Relaxed point defects in Hf3PtGa5 (P-62m)

Each is one defect in a periodic cell, named by the atoms that it adds and removes. Nearby atoms may have rearranged, and its site needn't be the most stable one. Unless it was free, the lattice is the bulk crystal's, which may come from another functional.

One interstitial H atom (Ga10HHf6Pt2), relaxed in r2SCAN with the lattice free:
19
Lattice="3.3518 5.8055 0 3.3853 -5.8248 0 0 0 -7.899" pbc="T T T"
Hf 2.731 -0.106 -7.875
Hf 5.281 2.292 -7.875
Pt 3.311 5.734 -7.857
Hf 1.926 3.334 -7.833
Ga 3.297 -2.025 -5.894
Ga 4.976 -0.036 -5.894
Ga 0.79 1.367 -5.894
Ga 3.336 1.823 -5.894
H 2.154 3.729 -5.894
Ga 4.219 4.272 -5.894
Hf 1.926 3.334 -3.955
Hf 2.731 -0.106 -3.913
Hf 5.281 2.292 -3.913
Pt 3.311 5.734 -3.93
Ga 3.33 -2.032 -1.944
Ga 5.004 -0.117 -1.944
Ga 0.806 1.394 -1.944
Ga 3.313 1.848 -1.944
Ga 4.135 4.255 -1.944
